Relaxed structures: La0.5Y0.5InO3/Ba0.5Sr0.5TiO3 on NdScO3(001)

Each layer is strained to the substrate's lattice, and an alloy is one ordered cell. In a superlattice, the layers' middles were held while the interfaces relaxed.

Bulk La0.5Y0.5InO3, strained in its (001) plane, started from a⁻a⁻c⁺ tilts (La0.5Y0.5InO3), relaxed in r2SCAN:
{"group": "P2_1/m", "cell": {"a": 5.683, "b": 8.306, "c": 5.683, "beta": 90.0}, "sites": [["In", "2a", 0, 0, 0], ["In", "2d", 0.5, 0, 0.5], ["La", "2e", 0.4884, 0.25, 0.0514], ["O", "2e", 0.1102, 0.75, 0.065], ["O", "2e", 0.3584, 0.75, 0.5419], ["O", "4f", 0.1926, 0.0725, 0.3078], ["O", "4f", 0.3007, 0.0654, 0.7985], ["Y", "2e", 0.0234, 0.25, 0.5542]]}

Bulk La0.5Y0.5InO3, strained in its (001) plane, started from a⁻a⁻c⁻ tilts (La0.5Y0.5InO3), relaxed in r2SCAN:
{"group": "Pmma", "cell": {"a": 8.439, "b": 5.683, "c": 5.683}, "sites": [["In", "2b", 0, 0.5, 0], ["In", "2c", 0, 0, 0.5], ["La", "2f", 0.25, 0.5, 0.4802], ["O", "2e", 0.25, 0, 0.6463], ["O", "2f", 0.25, 0.5, 0.8835], ["O", "8l", 0.0787, 0.2437, 0.2452], ["Y", "2e", 0.25, 0, 0.0372]]}

A superlattice of the two layers (5 Ba, 13 In, 7 La, 72 O, 6 Sr, 11 Ti and 6 Y atoms), relaxed in r2SCAN:
120
Lattice="5.683 0 0 0 5.683 0 0 0 48.476" pbc="T T T"
O 4.111 1.076 0.021
O 4.713 4 0.127
O 0.154 0.032 1.899
Sr 0.034 2.833 2.049
O 2.663 2.792 2
Ba 2.84 5.661 1.967
O 4.251 4.181 3.842
Ti 0.024 0.108 3.897
O 4.319 1.381 3.858
Ti 2.828 2.938 3.895
O 1.389 1.367 3.976
O 1.393 4.175 3.961
Ba 2.85 0.014 5.873
O 2.875 2.821 5.868
Sr 5.675 2.883 5.894
O 5.655 5.641 5.859
Ti 0 0 7.811
O 1.398 1.443 7.81
O 4.285 1.444 7.813
Ti 2.841 2.841 7.811
O 1.398 4.239 7.809
O 4.285 4.24 7.812
O 0.002 0 9.764
Ba 2.842 0 9.764
Sr 0.001 2.842 9.764
O 2.839 2.842 9.764
Ti 0 0 11.716
O 1.398 1.443 11.718
O 4.285 1.444 11.715
Ti 2.841 2.841 11.716
O 1.398 4.239 11.718
O 4.285 4.24 11.715
Ba 2.841 0 13.669
O 5.681 0 13.669
O 2.844 2.841 13.669
Sr 5.682 2.841 13.669
Ti 0.115 0.01 15.628
O 1.341 1.42 15.59
Ti 2.947 2.854 15.639
O 1.338 4.255 15.585
O 4.238 1.474 15.666
O 4.224 4.224 15.666
Sr 0.066 2.885 17.528
Ba 2.85 0.033 17.562
O 2.676 2.834 17.577
O 0.087 5.655 17.587
O 4.272 1.369 19.388
O 4.346 4.167 19.353
Ti 5.642 0.142 19.556
Ti 2.933 3.005 19.559
O 1.365 1.41 19.724
O 1.567 4.311 19.756
O 3.232 2.723 21.402
O 5.264 5.569 21.422
La 2.8 0.238 21.48
Sr 0.053 3.005 21.453
O 1.248 1.605 23.009
O 1.881 4.62 23.16
In 2.827 2.815 23.607
In 0.081 5.636 23.595
O 4.065 1.152 24.037
O 4.653 3.889 24.082
Y 5.558 2.516 25.638
La 2.931 5.403 25.581
O 0.649 0.357 25.675
O 2.045 3.076 25.655
O 3.991 1.166 27.129
O 4.571 3.954 27.064
In 2.848 2.848 27.714
In 5.682 5.68 27.718
O 1.101 1.744 28.322
O 1.688 4.516 28.29
La 2.769 0.293 29.785
O 3.655 2.601 29.783
Y 0.145 3.151 29.791
O 5.046 5.313 29.788
O 1.094 1.749 31.261
O 1.709 4.538 31.32
In 0 0 31.863
In 2.841 2.841 31.863
O 3.974 1.145 32.406
O 4.589 3.934 32.465
O 0.626 0.37 33.94
Y 5.55 2.533 33.94
O 2.037 3.079 33.94
La 2.907 5.391 33.94
O 4.589 3.934 35.414
O 3.974 1.145 35.473
In 0 0 36.016
In 2.841 2.841 36.016
O 1.094 1.749 36.619
O 1.709 4.538 36.559
La 2.776 0.292 38.093
O 3.646 2.604 38.093
Y 0.133 3.15 38.093
O 5.057 5.313 38.093
O 1.099 1.75 39.557
O 1.704 4.544 39.627
In 0 0.012 40.172
In 2.835 2.849 40.165
O 3.984 1.171 40.727
O 4.578 3.952 40.766
O 0.629 0.397 42.249
Y 5.521 2.554 42.247
O 2.013 3.091 42.236
La 2.91 5.402 42.249
O 4.558 3.972 43.702
O 3.966 1.157 43.791
In 0.011 0.02 44.317
In 2.799 2.85 44.295
O 1.706 4.561 44.855
O 1.086 1.763 44.998
O 3.592 2.688 46.316
La 2.79 0.279 46.393
O 5.171 5.393 46.426
Y 0.101 3.158 46.512
O 1.143 1.59 47.993
O 1.599 4.522 47.977
Ti 5.608 0.014 48.382
In 2.915 2.887 48.36
